Relaxed surfaces of AgGe2P3 (Cmc21)

Miller indices refer to the conventional cell with roughly a = 11.5 Å, b = 6.7 Å, c = 6.3 Å. A slab's termination, or an adsorbate's site, needn't be the most stable one. Unless it was free, the lattice is the bulk crystal's, which may come from another functional.

A (110) slab (4 Ag, 8 Ge and 12 P atoms), relaxed in r2SCAN+rVV10:
24
Lattice="6.3867 0 0 0 6.6885 0 0 0 24.1235" pbc="T T F"
P 2.529 1.022 7.217
P 5.471 5.213 7.227
Ag 0.171 0.68 7.709
Ge 3.43 5.78 7.971
P 2.144 4.231 9.007
Ge 3.084 2.128 9.14
P 5.463 2.2 9.28
Ge 6.194 4.434 9.254
Ag 3.201 5.485 10.838
Ge 6.268 1.04 11.14
P 2.262 1.088 11.075
P 5.61 5.524 11.211
P 2.417 4.363 12.912
P 5.455 2.11 13.048
Ge 3.075 2.158 12.983
Ag 0.007 4.401 13.285
P 2.27 0.998 14.843
Ge 3.001 5.452 14.869
Ge 6.278 1.07 14.983
P 5.337 5.655 15.117
Ge 0.237 4.106 16.153
Ag 3.365 2.518 16.414
P 5.722 2.177 16.906
P 2.278 4.674 16.897

A (010) slab (8 Ag, 16 Ge and 24 P atoms), relaxed in r2SCAN+rVV10:
48
Lattice="6.3867 0 0 0 11.568 0 0 0 25.645" pbc="T T F"
P 2.357 2.044 7.037
P 2.357 9.524 7.037
P 2.653 5.784 7.211
Ag 0.28 5.784 7.718
P 5.407 0 7.776
Ge 0.303 1.839 7.834
Ge 0.303 9.729 7.834
Ag 3.041 0 8.384
Ge 3.052 3.819 8.368
P 5.483 3.75 8.395
Ge 3.052 7.749 8.368
P 5.483 7.818 8.395
Ag 6.189 0 10.272
P 2.275 3.772 10.6
Ge 6.286 3.899 10.592
Ge 6.286 7.669 10.592
P 2.275 7.796 10.6
P 2.306 0 10.723
Ag 3.179 5.784 11.635
P 5.45 1.971 11.669
P 5.604 5.784 11.67
P 5.45 9.597 11.669
Ge 3.057 1.895 11.76
Ge 3.057 9.673 11.76
Ge 6.251 1.895 13.885
Ge 6.251 9.673 13.885
P 2.256 1.971 13.976
P 2.41 5.784 13.975
Ag 6.372 5.784 14.01
P 2.256 9.597 13.976
P 5.5 0 14.922
P 5.468 3.772 15.045
P 5.468 7.796 15.045
Ge 3.092 3.899 15.053
Ge 3.092 7.669 15.053
Ag 2.996 0 15.373
Ag 6.234 0 17.261
P 2.289 3.75 17.25
Ge 6.246 3.819 17.276
Ge 6.246 7.749 17.276
P 2.289 7.818 17.25
Ge 3.497 1.839 17.811
Ge 3.497 9.729 17.811
P 2.214 0 17.869
Ag 3.474 5.784 17.927
P 5.846 5.784 18.434
P 5.551 2.044 18.608
P 5.551 9.524 18.608

A (001) slab (4 Ag, 8 Ge and 12 P atoms), relaxed in r2SCAN+rVV10 with the first 12 atoms held:
24
Lattice="6.6885 0 0 -3.315 5.8092 0 0 0 24.871" pbc="T T F"
P 4.399 0.063 10.393
P -2.126 3.852 10.393
P 1.082 1.863 10.54
Ge 5.586 1.907 11.211
Ge -1.112 5.797 11.211
Ag 2.273 3.914 11.284
P 5.499 1.957 13.587
P -1.026 5.746 13.587
P 2.292 3.946 13.733
Ge 4.486 0.013 14.404
Ge -2.212 3.902 14.404
Ag 1.1 1.895 14.478
P 2.432 4.188 7.129
P 2.388 0.171 7.245
P -1.035 2.159 7.245
Ge 4.587 0.207 8.008
Ge -2.094 4.086 8.008
Ag 1.274 2.195 8.131
P 4.526 3.686 16.759
P 0.958 5.758 16.759
P 0.874 1.505 16.94
Ag 2.084 3.589 16.945
Ge 5.44 1.742 17.728
Ge -1.184 5.588 17.728
